Relaxed structures from a DFT study of an adatom of Au on the S face on free-standing monolayer MoSSe (Janus 2H)

They can include metastable forms and reference structures, such as a clean host or a free molecule. Learned potentials proposed many of the starting structures, and made any amorphous part.

A slab (AuMo36S36Se36, charge +1), relaxed in HSE06:
109
Lattice="19.289 0 0 -9.6445 16.7047 0 0 0 19" pbc="T T F"
Se 6.43 1.859 6.949
Se 9.644 1.858 6.946
Se 8.036 4.642 6.948
Se 11.25 4.641 6.947
Se -3.216 7.426 6.947
Se 9.642 7.424 6.948
Se 12.857 7.424 6.946
Se -4.823 10.208 6.943
Se -1.606 10.207 6.944
Se 1.61 10.207 6.949
Se 11.249 10.206 6.949
Se -6.43 12.989 6.946
Se -3.214 12.992 6.941
Se 0.001 12.992 6.944
Se -8.028 15.771 6.945
Se -4.82 15.779 6.946
Se -1.607 15.778 6.943
Se 1.606 15.777 6.947
Se 0.01 1.87 6.968
Se 3.215 1.864 6.962
Se 12.858 1.858 6.952
Se 16.067 1.861 6.954
Se -1.608 4.646 6.954
Se 1.613 4.639 6.966
Se 4.823 4.641 6.956
Se 14.464 4.641 6.952
Se 0.002 7.423 6.952
Se 3.217 7.424 6.954
Se 6.431 7.424 6.952
Se 4.824 10.207 6.953
Se 8.036 10.207 6.955
Se 3.217 12.991 6.952
Se 6.433 12.988 6.965
Se 9.637 12.988 6.961
Se 4.817 15.774 6.955
Se 8.03 15.761 6.967
Mo 6.432 0.001 8.629
Mo 9.643 0.001 8.628
Mo 12.855 -0.001 8.635
Mo 16.063 0.005 8.639
Mo 4.828 2.785 8.64
Mo 8.038 2.785 8.631
Mo 11.249 2.785 8.632
Mo 14.46 2.788 8.641
Mo 17.671 2.792 8.64
Mo -3.217 5.573 8.635
Mo -0.001 5.57 8.641
Mo 3.22 5.573 8.643
Mo 6.432 5.568 8.636
Mo 9.644 5.568 8.631
Mo 12.856 5.57 8.632
Mo -4.824 8.353 8.628
Mo -1.608 8.353 8.63
Mo 1.609 8.353 8.635
Mo 4.824 8.351 8.636
Mo 8.038 8.35 8.636
Mo 11.251 8.351 8.631
Mo -6.429 11.134 8.629
Mo -3.215 11.136 8.626
Mo 0 11.136 8.628
Mo 3.215 11.135 8.635
Mo 6.428 11.13 8.643
Mo 9.647 11.131 8.64
Mo -8.033 13.919 8.634
Mo -4.821 13.92 8.626
Mo -1.607 13.921 8.626
Mo 1.606 13.921 8.63
Mo 4.82 13.92 8.641
Mo -9.634 16.698 8.62
Mo -6.427 16.702 8.634
Mo 1.623 2.793 8.663
Mo 8.037 13.903 8.661
S -0.019 1.847 10.146
S 6.439 1.854 10.149
S 9.643 1.856 10.147
S 12.849 1.856 10.15
S 8.04 4.64 10.149
S 11.249 4.641 10.148
S 14.461 4.649 10.15
S -3.218 7.431 10.147
S 9.646 7.422 10.149
S 12.859 7.426 10.147
S -4.821 10.209 10.144
S -1.609 10.211 10.144
S 1.605 10.21 10.149
S 11.258 10.202 10.149
S -6.423 12.988 10.145
S -3.214 12.992 10.142
S -0.003 12.993 10.144
S -8.03 15.772 10.144
S -4.816 15.773 10.145
S -1.607 15.775 10.144
S 1.601 15.776 10.147
S 8.035 15.796 10.148
S 3.234 1.85 10.157
S 16.068 1.86 10.15
S 4.83 4.643 10.156
S -1.615 4.652 10.153
S 1.614 4.659 10.161
S -0.002 7.431 10.151
S 3.217 7.431 10.155
S 6.432 7.423 10.152
S 4.818 10.204 10.154
S 8.039 10.2 10.156
S 3.208 12.991 10.151
S 6.417 12.978 10.16
S 9.659 12.979 10.157
S 4.809 15.777 10.153
Au 18.295 0.588 12.059

A slab (AuMo36S36Se36, net moment 1 μB), relaxed in HSE06:
109
Lattice="19.289 0 0 -9.6445 16.7047 0 0 0 19" pbc="T T F"
Se 0 1.854 6.724
Se 3.217 1.854 6.724
Se 6.431 1.855 6.721
Se 9.646 1.855 6.719
Se 12.86 1.855 6.719
Se 16.075 1.855 6.721
Se -1.606 4.639 6.72
Se 1.608 4.637 6.722
Se 4.823 4.639 6.72
Se 8.038 4.639 6.719
Se 11.253 4.639 6.719
Se 14.468 4.639 6.719
Se -3.214 7.424 6.719
Se 0.001 7.423 6.72
Se 3.216 7.423 6.72
Se 6.43 7.424 6.719
Se 9.645 7.424 6.719
Se 12.86 7.424 6.719
Se -4.822 10.208 6.721
Se -1.607 10.208 6.72
Se 1.608 10.208 6.72
Se 4.824 10.208 6.72
Se 8.038 10.208 6.721
Se 11.253 10.207 6.721
Se -6.43 12.992 6.725
Se -3.216 12.993 6.723
Se 0 12.992 6.72
Se 3.216 12.992 6.72
Se 6.433 12.993 6.723
Se 9.647 12.992 6.724
Se -8.036 15.776 6.725
Se -4.822 15.777 6.724
Se -1.607 15.776 6.721
Se 1.608 15.776 6.72
Se 4.824 15.776 6.721
Se 8.039 15.777 6.725
Mo 0 0 8.409
Mo 3.216 0 8.409
Mo 6.434 0.001 8.405
Mo 9.646 -0.001 8.402
Mo 12.86 -0.001 8.402
Mo 16.072 0.001 8.405
Mo -1.609 2.785 8.404
Mo 1.608 2.783 8.407
Mo 4.826 2.785 8.404
Mo 8.039 2.784 8.402
Mo 11.253 2.783 8.401
Mo 14.467 2.784 8.402
Mo -3.214 5.568 8.402
Mo 0.001 5.567 8.403
Mo 3.216 5.567 8.403
Mo 6.431 5.568 8.402
Mo 9.646 5.567 8.401
Mo 12.86 5.567 8.401
Mo -4.821 8.351 8.402
Mo -1.607 8.352 8.402
Mo 1.608 8.351 8.402
Mo 4.823 8.352 8.402
Mo 8.038 8.351 8.402
Mo 11.253 8.35 8.402
Mo -6.428 11.133 8.405
Mo -3.214 11.136 8.404
Mo 0.001 11.136 8.402
Mo 3.216 11.136 8.402
Mo 6.431 11.136 8.404
Mo 9.645 11.133 8.405
Mo -8.036 13.919 8.409
Mo -4.822 13.92 8.407
Mo -1.607 13.92 8.404
Mo 1.608 13.92 8.402
Mo 4.823 13.92 8.404
Mo 8.039 13.92 8.407
S -0.003 1.86 9.924
S 3.219 1.86 9.923
S 6.434 1.857 9.92
S 9.646 1.856 9.917
S 12.859 1.856 9.917
S 16.072 1.857 9.92
S -1.608 4.642 9.919
S 1.608 4.641 9.92
S 4.825 4.641 9.919
S 8.039 4.64 9.917
S 11.253 4.639 9.917
S 14.467 4.64 9.917
S -3.214 7.423 9.918
S 0.001 7.424 9.918
S 3.216 7.424 9.918
S 6.431 7.423 9.918
S 9.645 7.422 9.917
S 12.86 7.422 9.917
S -4.82 10.205 9.919
S -1.606 10.207 9.918
S 1.608 10.208 9.918
S 4.823 10.207 9.918
S 8.037 10.205 9.919
S 11.253 10.204 9.92
S -6.426 12.986 9.924
S -3.213 12.991 9.92
S 0.001 12.992 9.918
S 3.215 12.992 9.918
S 6.43 12.991 9.92
S 9.643 12.986 9.924
S -8.036 15.777 9.915
S -4.816 15.777 9.924
S -1.604 15.776 9.919
S 1.608 15.776 9.918
S 4.821 15.776 9.919
S 8.032 15.777 9.924
Au -8.023 15.803 12.281

A slab (AuMo36S36Se36, charge -1), relaxed in r2SCAN+rVV10:
109
Lattice="19.4219 0 0 -9.7109 16.8198 0 0 0 19" pbc="T T F"
Se 0.001 1.859 6.894
Se 3.236 1.867 6.879
Se 6.474 1.869 6.878
Se 9.712 1.868 6.877
Se 12.95 1.869 6.878
Se 16.188 1.867 6.879
Se -1.614 4.666 6.891
Se 1.616 4.666 6.891
Se 4.853 4.674 6.88
Se 8.092 4.673 6.877
Se 11.332 4.673 6.877
Se 14.571 4.674 6.881
Se -3.234 7.477 6.888
Se 0.001 7.475 6.891
Se 3.236 7.477 6.888
Se 6.472 7.478 6.88
Se 9.712 7.477 6.879
Se 12.952 7.478 6.881
Se -4.859 10.285 6.891
Se -1.618 10.279 6.891
Se 1.62 10.279 6.89
Se 4.86 10.285 6.89
Se 8.094 10.282 6.879
Se 11.329 10.282 6.88
Se -6.482 13.087 6.894
Se -3.243 13.083 6.89
Se 0.001 13.08 6.887
Se 3.245 13.083 6.89
Se 6.483 13.087 6.894
Se 9.712 13.099 6.886
Se -8.107 15.877 6.883
Se -4.858 15.886 6.879
Se -1.618 15.882 6.88
Se 1.62 15.882 6.88
Se 4.859 15.886 6.879
Se 8.108 15.878 6.885
Mo 6.477 0 8.567
Mo 9.712 -0.001 8.569
Mo 12.947 0 8.568
Mo 1.624 2.796 8.58
Mo 4.858 2.806 8.568
Mo 8.094 2.804 8.566
Mo 11.33 2.804 8.567
Mo 14.566 2.806 8.568
Mo 17.8 2.796 8.58
Mo -3.235 5.606 8.576
Mo 0.001 5.606 8.581
Mo 3.237 5.606 8.576
Mo 6.474 5.607 8.569
Mo 9.712 5.606 8.567
Mo 12.95 5.607 8.57
Mo -4.855 8.411 8.576
Mo -1.617 8.41 8.58
Mo 1.619 8.41 8.58
Mo 4.857 8.411 8.575
Mo 8.092 8.408 8.568
Mo 11.332 8.408 8.569
Mo -3.237 11.214 8.581
Mo 0.001 11.213 8.58
Mo 3.238 11.214 8.58
Mo 6.483 11.213 8.579
Mo 9.712 11.217 8.559
Mo 12.941 11.213 8.58
Mo -4.858 14.024 8.579
Mo -1.618 14.017 8.575
Mo 1.62 14.017 8.575
Mo 4.86 14.024 8.579
Mo 8.105 14.025 8.597
Mo 11.318 14.026 8.597
Mo -6.479 16.817 8.557
Mo 6.479 16.818 8.558
Mo 9.713 16.804 8.597
S 0.001 1.869 10.11
S 3.245 1.861 10.097
S 6.476 1.87 10.088
S 9.712 1.87 10.09
S 12.948 1.87 10.089
S 16.179 1.862 10.098
S -1.619 4.668 10.1
S 1.622 4.668 10.1
S 4.858 4.671 10.095
S 8.094 4.672 10.09
S 11.329 4.672 10.09
S 14.566 4.671 10.095
S -3.237 7.475 10.1
S 0.001 7.476 10.104
S 3.239 7.475 10.099
S 6.476 7.475 10.095
S 9.712 7.474 10.089
S 12.947 7.475 10.095
S -4.859 10.28 10.1
S -1.618 10.279 10.104
S 1.62 10.279 10.103
S 4.861 10.28 10.1
S 8.102 10.276 10.097
S 11.321 10.276 10.098
S -6.473 13.083 10.109
S -3.239 13.086 10.1
S 0.001 13.084 10.099
S 3.24 13.086 10.1
S 6.474 13.082 10.109
S 9.712 13.1 10.138
S -8.11 15.875 10.143
S -4.858 15.896 10.097
S -1.618 15.887 10.094
S 1.62 15.887 10.095
S 4.859 15.895 10.097
S 8.11 15.876 10.14
Au 9.726 14.969 12.123

A slab (AuMo36S36Se36, charge -1), relaxed in r2SCAN+rVV10:
109
Lattice="19.4219 0 0 -9.7109 16.8198 0 0 0 19" pbc="T T F"
Se -0.008 1.87 6.897
Se 3.227 1.878 6.881
Se 6.465 1.88 6.879
Se 9.703 1.879 6.878
Se 12.942 1.879 6.88
Se 16.18 1.878 6.881
Se -1.622 4.677 6.892
Se 1.607 4.677 6.892
Se 4.844 4.685 6.881
Se 8.084 4.684 6.877
Se 11.323 4.684 6.877
Se 14.563 4.685 6.881
Se -3.242 7.488 6.889
Se -0.007 7.486 6.892
Se 3.227 7.488 6.889
Se 6.463 7.49 6.881
Se 9.703 7.489 6.879
Se 12.944 7.489 6.881
Se -4.867 10.297 6.892
Se -1.627 10.291 6.892
Se 1.612 10.291 6.892
Se 4.852 10.297 6.892
Se 8.086 10.294 6.881
Se 11.321 10.294 6.88
Se -6.49 13.099 6.896
Se -3.252 13.094 6.892
Se -0.007 13.092 6.889
Se 3.237 13.095 6.892
Se 6.475 13.099 6.897
Se 9.703 13.111 6.887
Se -8.116 15.888 6.887
Se -4.866 15.897 6.88
Se -1.626 15.893 6.881
Se 1.611 15.893 6.882
Se 4.851 15.897 6.881
Se 8.1 15.888 6.888
Mo 3.226 0.009 8.559
Mo 6.469 0.012 8.569
Mo 9.703 0.011 8.57
Mo 12.938 0.012 8.57
Mo 16.182 0.009 8.561
Mo 1.615 2.808 8.582
Mo 4.849 2.817 8.569
Mo 8.085 2.815 8.567
Mo 11.321 2.815 8.567
Mo 14.558 2.817 8.569
Mo 17.792 2.808 8.582
Mo -3.244 5.618 8.577
Mo -0.007 5.618 8.582
Mo 3.229 5.618 8.577
Mo 6.465 5.619 8.57
Mo 9.703 5.618 8.567
Mo 12.941 5.619 8.57
Mo -4.863 8.422 8.576
Mo -1.626 8.422 8.581
Mo 1.611 8.422 8.581
Mo 4.848 8.422 8.576
Mo 8.084 8.42 8.569
Mo 11.323 8.42 8.568
Mo -3.245 11.225 8.582
Mo -0.008 11.225 8.581
Mo 3.23 11.225 8.582
Mo 6.474 11.225 8.582
Mo 9.704 11.23 8.56
Mo 12.932 11.225 8.581
Mo -4.867 14.036 8.581
Mo -1.627 14.028 8.577
Mo 1.612 14.028 8.577
Mo 4.852 14.035 8.582
Mo 8.097 14.035 8.6
Mo 11.309 14.035 8.6
Mo 9.703 16.816 8.6
S -0.007 1.881 10.112
S 3.237 1.873 10.099
S 6.468 1.881 10.089
S 9.703 1.882 10.091
S 12.939 1.882 10.09
S 16.17 1.874 10.1
S -1.628 4.68 10.101
S 1.613 4.68 10.101
S 4.849 4.683 10.096
S 8.086 4.684 10.09
S 11.321 4.684 10.09
S 14.557 4.683 10.096
S -3.246 7.487 10.1
S -0.007 7.487 10.105
S 3.231 7.486 10.1
S 6.468 7.487 10.095
S 9.703 7.486 10.089
S 12.939 7.487 10.095
S -4.867 10.291 10.101
S -1.626 10.291 10.105
S 1.611 10.29 10.105
S 4.852 10.29 10.101
S 8.094 10.287 10.099
S 11.313 10.287 10.099
S -6.481 13.093 10.111
S -3.247 13.098 10.101
S -0.008 13.095 10.1
S 3.231 13.097 10.102
S 6.466 13.093 10.112
S 9.704 13.112 10.142
S -8.117 15.887 10.143
S -4.865 15.907 10.099
S -1.627 15.899 10.096
S 1.611 15.899 10.096
S 4.85 15.907 10.1
S 8.102 15.887 10.144
Au 9.698 14.963 12.123

A slab (AuMo36S36Se36, charge -1), relaxed in r2SCAN+rVV10:
109
Lattice="19.4219 0 0 -9.7109 16.8198 0 0 0 19" pbc="T T F"
Se -0.013 1.866 6.896
Se 3.222 1.873 6.88
Se 6.459 1.875 6.879
Se 9.698 1.874 6.878
Se 12.936 1.875 6.88
Se 16.174 1.873 6.882
Se -1.629 4.672 6.891
Se 1.602 4.673 6.891
Se 4.838 4.681 6.881
Se 8.078 4.679 6.877
Se 11.317 4.679 6.877
Se 14.557 4.68 6.881
Se -3.248 7.484 6.888
Se -0.014 7.481 6.891
Se 3.221 7.484 6.888
Se 6.457 7.485 6.88
Se 9.698 7.484 6.877
Se 12.938 7.485 6.88
Se -4.873 10.292 6.891
Se -1.633 10.287 6.891
Se 1.605 10.287 6.891
Se 4.846 10.292 6.89
Se 8.08 10.288 6.879
Se 11.315 10.289 6.878
Se -6.496 13.094 6.894
Se -3.258 13.09 6.891
Se -0.014 13.087 6.888
Se 3.231 13.09 6.892
Se 6.469 13.094 6.895
Se 9.697 13.107 6.885
Se -8.121 15.884 6.886
Se -4.872 15.892 6.88
Se -1.632 15.888 6.881
Se 1.606 15.888 6.882
Se 4.845 15.892 6.882
Se 8.093 15.885 6.887
Mo 3.219 0.005 8.559
Mo 6.463 0.007 8.569
Mo 9.698 0.006 8.57
Mo 12.933 0.007 8.57
Mo 16.176 0.005 8.562
Mo 1.609 2.804 8.581
Mo 4.843 2.812 8.569
Mo 8.08 2.811 8.567
Mo 11.316 2.811 8.567
Mo 14.552 2.812 8.57
Mo 17.786 2.804 8.582
Mo -0.013 5.613 8.581
Mo 3.223 5.613 8.576
Mo 6.46 5.614 8.569
Mo 9.697 5.613 8.566
Mo 12.935 5.614 8.569
Mo 16.172 5.613 8.576
Mo -1.632 8.417 8.58
Mo 1.605 8.417 8.58
Mo 4.842 8.418 8.575
Mo 8.078 8.415 8.567
Mo 11.317 8.415 8.567
Mo 14.553 8.418 8.576
Mo -3.251 11.221 8.581
Mo -0.014 11.22 8.58
Mo 3.224 11.22 8.581
Mo 6.469 11.22 8.58
Mo 9.698 11.225 8.557
Mo 12.926 11.22 8.58
Mo -4.873 14.031 8.581
Mo -1.633 14.023 8.577
Mo 1.606 14.023 8.577
Mo 4.847 14.031 8.581
Mo 8.092 14.031 8.598
Mo 11.303 14.031 8.597
Mo 9.698 16.812 8.599
S -0.013 1.876 10.111
S 3.231 1.869 10.098
S 6.462 1.877 10.089
S 9.697 1.877 10.091
S 12.933 1.877 10.09
S 16.165 1.869 10.099
S -1.634 4.676 10.101
S 1.607 4.676 10.101
S 4.843 4.678 10.095
S 8.08 4.679 10.09
S 11.315 4.679 10.09
S 14.552 4.679 10.096
S -3.252 7.482 10.1
S -0.013 7.482 10.104
S 3.225 7.482 10.099
S 6.462 7.483 10.094
S 9.697 7.481 10.088
S 12.932 7.482 10.095
S -4.874 10.286 10.1
S -1.632 10.286 10.104
S 1.605 10.286 10.104
S 4.847 10.286 10.1
S 8.089 10.283 10.097
S 11.306 10.283 10.097
S -6.488 13.089 10.11
S -3.253 13.093 10.101
S -0.014 13.09 10.1
S 3.226 13.092 10.101
S 6.461 13.088 10.11
S 9.698 13.109 10.141
S -8.123 15.882 10.142
S -4.871 15.902 10.098
S -1.633 15.894 10.096
S 1.606 15.894 10.096
S 4.845 15.902 10.099
S 8.096 15.883 10.141
Au 9.726 14.939 12.123

A slab (AuMo36S36Se36, charge -1, net moment 2 μB), relaxed in r2SCAN+rVV10:
109
Lattice="19.4219 0 0 -9.7109 16.8198 0 0 0 19" pbc="T T F"
Se 0.003 1.871 6.758
Se 3.239 1.869 6.76
Se 6.475 1.868 6.759
Se 9.712 1.868 6.759
Se 12.948 1.869 6.76
Se 16.184 1.872 6.757
Se -1.617 4.671 6.761
Se 1.62 4.673 6.76
Se 4.857 4.672 6.759
Se 8.094 4.672 6.759
Se 11.33 4.672 6.759
Se 14.567 4.673 6.76
Se -3.235 7.475 6.76
Se 0.001 7.475 6.76
Se 3.238 7.475 6.76
Se 6.475 7.475 6.759
Se 9.712 7.475 6.759
Se 12.949 7.475 6.76
Se -4.854 10.278 6.76
Se -1.617 10.278 6.76
Se 1.62 10.279 6.76
Se 4.856 10.277 6.76
Se 8.094 10.278 6.76
Se 11.332 10.277 6.76
Se -6.473 13.082 6.761
Se -3.236 13.081 6.76
Se 0.001 13.081 6.76
Se 3.239 13.082 6.761
Se 6.473 13.079 6.757
Se 9.714 13.079 6.757
Se -8.088 15.885 6.758
Se -4.853 15.885 6.76
Se -1.617 15.884 6.76
Se 1.618 15.885 6.76
Se 4.853 15.885 6.758
Se 8.094 15.885 6.758
Mo 0.008 0.003 8.445
Mo 3.241 0 8.447
Mo 6.476 0 8.449
Mo 9.711 0 8.449
Mo 12.946 0 8.447
Mo 16.179 0.003 8.445
Mo -1.617 2.801 8.447
Mo 1.621 2.805 8.449
Mo 4.858 2.803 8.449
Mo 8.094 2.803 8.447
Mo 11.33 2.803 8.449
Mo 14.566 2.805 8.449
Mo -3.236 5.606 8.449
Mo 0.001 5.607 8.449
Mo 3.239 5.607 8.447
Mo 6.475 5.606 8.448
Mo 9.712 5.606 8.448
Mo 12.949 5.607 8.447
Mo -4.854 8.409 8.449
Mo -1.617 8.409 8.448
Mo 1.62 8.41 8.449
Mo 4.857 8.409 8.449
Mo 8.094 8.409 8.447
Mo 11.331 8.409 8.449
Mo -6.473 11.212 8.448
Mo -3.236 11.213 8.45
Mo 0.001 11.213 8.449
Mo 3.238 11.213 8.448
Mo 6.474 11.211 8.449
Mo 9.714 11.211 8.449
Mo -8.093 14.017 8.45
Mo -4.854 14.016 8.449
Mo -1.617 14.016 8.448
Mo 1.619 14.017 8.45
Mo 4.858 14.017 8.45
Mo 8.094 14.008 8.443
S 8.093 15.883 9.936
S 0.002 1.871 9.97
S 3.24 1.868 9.969
S 6.477 1.869 9.968
S 9.711 1.869 9.968
S 12.948 1.868 9.968
S 16.185 1.871 9.97
S -1.617 4.67 9.968
S 1.622 4.674 9.969
S 4.856 4.673 9.968
S 8.094 4.671 9.968
S 11.331 4.673 9.968
S 14.566 4.673 9.969
S -3.235 7.476 9.969
S 0 7.476 9.969
S 3.238 7.474 9.969
S 6.476 7.475 9.968
S 9.711 7.475 9.968
S 12.949 7.474 9.969
S -4.855 10.279 9.969
S -1.617 10.277 9.969
S 1.621 10.279 9.969
S 4.855 10.278 9.969
S 8.094 10.276 9.968
S 11.333 10.278 9.969
S -6.473 13.081 9.969
S -3.235 13.082 9.969
S 0 13.082 9.969
S 3.239 13.081 9.969
S 6.476 13.08 9.97
S 9.711 13.079 9.97
S -8.087 15.887 9.97
S -4.854 15.886 9.969
S -1.617 15.884 9.969
S 1.619 15.886 9.969
S 4.853 15.887 9.97
Au 8.057 15.845 12.243

A slab (AuMo36S36Se36, charge -1), relaxed in HSE06:
109
Lattice="19.289 0 0 -9.6445 16.7047 0 0 0 19" pbc="T T F"
Se 0 1.845 6.844
Se 3.213 1.851 6.83
Se 6.428 1.855 6.827
Se 9.645 1.855 6.825
Se 12.861 1.855 6.827
Se 16.076 1.851 6.83
Se -1.604 4.633 6.839
Se 1.605 4.633 6.839
Se 4.819 4.641 6.829
Se 8.036 4.641 6.825
Se 11.253 4.641 6.825
Se 14.471 4.641 6.829
Se -3.213 7.425 6.836
Se 0 7.423 6.838
Se 3.213 7.425 6.835
Se 6.427 7.427 6.829
Se 9.645 7.426 6.827
Se 12.862 7.427 6.829
Se -4.827 10.214 6.839
Se -1.608 10.209 6.838
Se 1.609 10.209 6.838
Se 4.827 10.214 6.839
Se 8.041 10.213 6.83
Se 11.249 10.213 6.83
Se -6.439 12.998 6.844
Se -3.223 12.993 6.839
Se 0 12.99 6.836
Se 3.223 12.993 6.839
Se 6.439 12.998 6.844
Se 9.645 13.012 6.834
Se -8.054 15.767 6.834
Se -4.827 15.777 6.83
Se -1.608 15.773 6.829
Se 1.609 15.773 6.829
Se 4.828 15.777 6.83
Se 8.054 15.767 6.835
Mo 6.431 0 8.509
Mo 9.645 -0.001 8.509
Mo 12.858 0 8.509
Mo 1.612 2.777 8.521
Mo 4.824 2.785 8.509
Mo 8.038 2.784 8.506
Mo 11.251 2.784 8.506
Mo 14.465 2.785 8.509
Mo 17.677 2.777 8.521
Mo -3.214 5.567 8.515
Mo 0 5.567 8.52
Mo 3.215 5.567 8.515
Mo 6.429 5.568 8.509
Mo 9.645 5.567 8.506
Mo 12.86 5.568 8.509
Mo -4.823 8.353 8.515
Mo -1.607 8.352 8.519
Mo 1.607 8.352 8.519
Mo 4.823 8.353 8.515
Mo 8.037 8.35 8.509
Mo 11.252 8.35 8.509
Mo -3.216 11.137 8.52
Mo 0 11.136 8.519
Mo 3.216 11.137 8.52
Mo 6.438 11.135 8.52
Mo 9.645 11.144 8.503
Mo 12.851 11.135 8.521
Mo -4.825 13.928 8.521
Mo -1.608 13.92 8.515
Mo 1.608 13.92 8.515
Mo 4.826 13.928 8.521
Mo 8.052 13.929 8.54
Mo 11.237 13.929 8.54
Mo -6.436 16.701 8.504
Mo 6.436 16.701 8.504
Mo 9.645 16.688 8.54
S 3.222 1.849 10.032
S 16.067 1.849 10.032
S 0 1.858 10.042
S 6.432 1.857 10.022
S 9.645 1.857 10.022
S 12.858 1.857 10.022
S -1.609 4.636 10.033
S 1.61 4.636 10.033
S 4.824 4.639 10.027
S 8.038 4.64 10.022
S 11.251 4.64 10.022
S 14.465 4.639 10.027
S -3.216 7.423 10.032
S 0 7.424 10.035
S 3.216 7.423 10.032
S 6.432 7.424 10.027
S 9.645 7.422 10.022
S 12.858 7.424 10.027
S -4.827 10.208 10.033
S -1.608 10.208 10.036
S 1.608 10.208 10.035
S 4.827 10.208 10.033
S 8.047 10.206 10.032
S 11.242 10.206 10.032
S -6.428 12.991 10.042
S -3.217 12.996 10.033
S 0 12.994 10.032
S 3.217 12.996 10.033
S 6.428 12.991 10.042
S -4.825 15.786 10.032
S -1.608 15.778 10.027
S 1.608 15.778 10.027
S 4.825 15.786 10.032
S 9.645 13.018 10.077
S -8.059 15.764 10.076
S 8.059 15.764 10.076
Au 9.646 14.842 12.175

A slab (AuMo36S36Se36, charge -2, net moment 1 μB), relaxed in r2SCAN+rVV10:
109
Lattice="19.4219 0 0 -9.7109 16.8198 0 0 0 19" pbc="T T F"
Se 9.7 1.876 6.848
Se 8.08 4.681 6.848
Se 11.319 4.681 6.848
Se 9.7 7.486 6.85
Se -0.011 1.865 6.867
Se 3.223 1.873 6.851
Se 6.461 1.876 6.85
Se 12.938 1.876 6.85
Se 16.176 1.873 6.851
Se -1.627 4.673 6.862
Se 1.604 4.673 6.862
Se 4.84 4.681 6.852
Se 14.559 4.682 6.852
Se -3.247 7.485 6.859
Se -0.011 7.482 6.862
Se 3.224 7.485 6.859
Se 6.46 7.487 6.852
Se 12.939 7.487 6.852
Se -4.872 10.293 6.862
Se -1.631 10.288 6.862
Se 1.609 10.288 6.862
Se 4.849 10.293 6.862
Se 8.083 10.292 6.852
Se 11.316 10.292 6.852
Se -6.495 13.097 6.866
Se -3.256 13.092 6.862
Se -0.011 13.089 6.859
Se 3.234 13.092 6.862
Se 6.473 13.097 6.866
Se 9.7 13.107 6.857
Se -8.118 15.885 6.858
Se -4.872 15.894 6.852
Se -1.631 15.89 6.851
Se 1.608 15.89 6.851
Se 4.849 15.894 6.852
Se 8.096 15.885 6.858
Mo 3.219 0.006 8.532
Mo 6.464 0.007 8.538
Mo 9.7 0.007 8.537
Mo 12.936 0.007 8.538
Mo 16.18 0.006 8.532
Mo 4.844 2.812 8.537
Mo 8.082 2.812 8.536
Mo 11.318 2.812 8.536
Mo 14.555 2.812 8.537
Mo -0.011 5.612 8.548
Mo 3.225 5.613 8.546
Mo 6.462 5.616 8.539
Mo 9.7 5.615 8.534
Mo 12.937 5.616 8.539
Mo 16.174 5.613 8.546
Mo -1.63 8.419 8.55
Mo 1.607 8.419 8.55
Mo 4.846 8.42 8.544
Mo 8.081 8.417 8.538
Mo 11.318 8.417 8.539
Mo 14.553 8.42 8.544
Mo -0.011 11.221 8.547
Mo 9.7 11.229 8.53
Mo -4.872 14.033 8.549
Mo -1.631 14.026 8.546
Mo 1.609 14.026 8.546
Mo 4.85 14.033 8.549
Mo 1.613 2.803 8.55
Mo 17.787 2.803 8.55
Mo -3.251 11.222 8.551
Mo 3.228 11.222 8.55
Mo 6.471 11.223 8.551
Mo 12.929 11.223 8.551
Mo 8.095 14.033 8.568
Mo 11.304 14.032 8.568
Mo 9.7 16.812 8.567
S -0.011 1.875 10.077
S 3.233 1.871 10.066
S 6.463 1.878 10.055
S 9.7 1.877 10.056
S 12.936 1.878 10.055
S 16.166 1.871 10.066
S -1.631 4.676 10.067
S 1.608 4.676 10.067
S 4.846 4.677 10.061
S 8.083 4.681 10.056
S 11.316 4.681 10.056
S 14.553 4.677 10.061
S -3.251 7.483 10.065
S -0.011 7.481 10.069
S 3.229 7.483 10.065
S 6.464 7.484 10.061
S 9.7 7.481 10.056
S 12.935 7.484 10.061
S -4.872 10.286 10.067
S -1.629 10.288 10.07
S 1.607 10.288 10.07
S 4.849 10.286 10.067
S 8.091 10.286 10.065
S 11.308 10.286 10.065
S -6.485 13.092 10.078
S -3.253 13.095 10.066
S -0.011 13.091 10.065
S 3.23 13.095 10.066
S 6.463 13.092 10.078
S 9.7 13.108 10.107
S -8.12 15.885 10.106
S -4.87 15.902 10.066
S -1.629 15.897 10.062
S 1.607 15.897 10.062
S 4.847 15.902 10.066
S 8.097 15.885 10.106
Au 9.697 14.957 12.152
